Relaxed surfaces of Zr5O2N4 (C2/m)

Miller indices refer to the conventional cell with roughly a = 5.6 Å, b = 9.7 Å, c = 5.6 Å, beta = 109.4°. A slab's termination, or an adsorbate's site, needn't be the most stable one. Unless it was free, the lattice is the bulk crystal's, which may come from another functional.

A (131) slab (16 N, 8 O and 20 Zr atoms), relaxed in r2SCAN:
44
Lattice="7.1693 0 0 2.8148 8.5944 0 0 0 21.977" pbc="T T F"
N 4.965 0.729 7.347
N 0.722 2.192 7.522
Zr 8.589 4.381 7.624
N 6.571 4.978 7.616
O 4.964 8.019 7.568
Zr 7.054 0.028 7.717
Zr 2.875 1.443 7.727
Zr 5.782 2.849 7.702
O 3.588 3.464 7.698
N 9.081 6.523 7.659
Zr 7.058 7.166 7.693
N 1.414 4.307 9.687
N 2.827 1.438 9.795
O 5.675 2.904 9.787
O 7.126 7.137 9.79
Zr 4.939 7.846 9.837
N 9.967 8.588 9.791
Zr 7.839 2.139 9.867
Zr 6.353 5.045 9.935
N 4.251 5.737 9.872
Zr 2.206 6.437 9.868
Zr 3.528 3.629 9.972
Zr 2.869 1.403 12.005
Zr 2.859 8.582 12.042
Zr 5.727 2.893 12.11
Zr 4.273 5.78 12.14
Zr 7.006 7.19 12.109
N 4.961 7.889 12.105
O 0.721 2.127 12.19
N 3.57 3.593 12.182
N 6.414 5.038 12.186
O 9.255 6.489 12.187
N 4.983 0.725 12.29
Zr 3.522 3.588 14.25
O 2.809 1.568 14.279
Zr 7.784 2.183 14.275
Zr 6.512 5.004 14.26
Zr 2.153 6.46 14.284
N 7.3 7.103 14.318
N 6.995 0.054 14.362
Zr 4.978 0.65 14.353
O 4.248 5.607 14.409
N 5.674 2.839 14.455
N 1.432 4.303 14.63

A (131) slab with H added as an adsorbate (1 H, 16 N, 8 O and 20 Zr atoms), relaxed in r2SCAN with the first 22 atoms held:
45
Lattice="7.1693 0 0 2.8148 8.5944 0 0 0 21.977" pbc="T T F"
N 4.965 0.729 6.097
N 0.722 2.192 6.272
O 4.964 8.019 6.318
O 3.588 3.464 6.448
Zr 8.589 4.381 6.374
N 6.571 4.978 6.366
N 9.081 6.523 6.409
Zr 7.058 7.166 6.443
Zr 7.054 0.028 6.467
Zr 2.875 1.443 6.477
Zr 5.782 2.849 6.452
N 1.414 4.307 8.437
N 2.827 1.438 8.545
O 5.675 2.904 8.537
O 7.126 7.137 8.54
N 9.967 8.588 8.541
Zr 7.839 2.139 8.617
N 4.251 5.737 8.622
Zr 2.206 6.437 8.618
Zr 4.939 7.846 8.587
Zr 3.528 3.629 8.722
Zr 6.353 5.045 8.685
Zr 0.058 0.002 10.79
Zr 2.839 1.419 10.765
Zr 5.779 2.881 10.843
N 3.607 3.582 10.938
N 6.431 5.027 10.944
Zr 4.277 5.768 10.893
O 9.257 6.501 10.924
Zr 7.017 7.181 10.856
N 4.978 7.893 10.858
N 4.986 0.727 11.049
O 0.713 2.106 10.953
O 2.843 1.566 13.038
Zr 3.512 3.601 12.993
Zr 6.553 5.017 13.021
Zr 2.2 6.445 13.019
N 6.999 0.052 13.076
Zr 4.967 0.623 13.107
N 5.747 2.821 13.142
N 7.324 7.089 13.058
O 4.301 5.582 13.188
Zr 7.811 2.071 13.347
N 1.46 4.324 13.315
H 0.698 2.004 15.246

A (131) slab with H added as an adsorbate (1 H, 16 N, 8 O and 20 Zr atoms), relaxed in r2SCAN with the first 22 atoms held:
45
Lattice="7.1693 0 0 2.8148 8.5944 0 0 0 21.977" pbc="T T F"
N 4.965 0.729 6.097
N 0.722 2.192 6.272
O 4.964 8.019 6.318
O 3.588 3.464 6.448
Zr 8.589 4.381 6.374
N 6.571 4.978 6.366
N 9.081 6.523 6.409
Zr 7.058 7.166 6.443
Zr 7.054 0.028 6.467
Zr 2.875 1.443 6.477
Zr 5.782 2.849 6.452
N 1.414 4.307 8.437
N 2.827 1.438 8.545
O 5.675 2.904 8.537
O 7.126 7.137 8.54
N 9.967 8.588 8.541
Zr 7.839 2.139 8.617
N 4.251 5.737 8.622
Zr 2.206 6.437 8.618
Zr 4.939 7.846 8.587
Zr 3.528 3.629 8.722
Zr 6.353 5.045 8.685
Zr 2.909 1.38 10.754
Zr 5.758 2.881 10.822
Zr 2.859 8.585 10.802
Zr 4.301 5.755 10.899
O 9.281 6.478 10.944
Zr 7.044 7.199 10.874
N 4.979 7.881 10.859
O 0.738 2.133 10.958
N 3.638 3.564 10.988
N 6.454 5.03 10.953
N 5.005 0.727 11.069
O 2.759 1.521 12.884
Zr 7.863 2.133 13.039
N 5.843 2.877 13.021
Zr 6.577 5.011 13.013
Zr 2.22 6.467 13.046
Zr 3.591 3.508 13.127
N 7.354 7.1 13.079
N 7.021 0.06 13.15
Zr 4.995 0.676 13.221
O 4.305 5.543 13.175
N 1.494 4.276 13.387
H 4.241 2.029 14.696
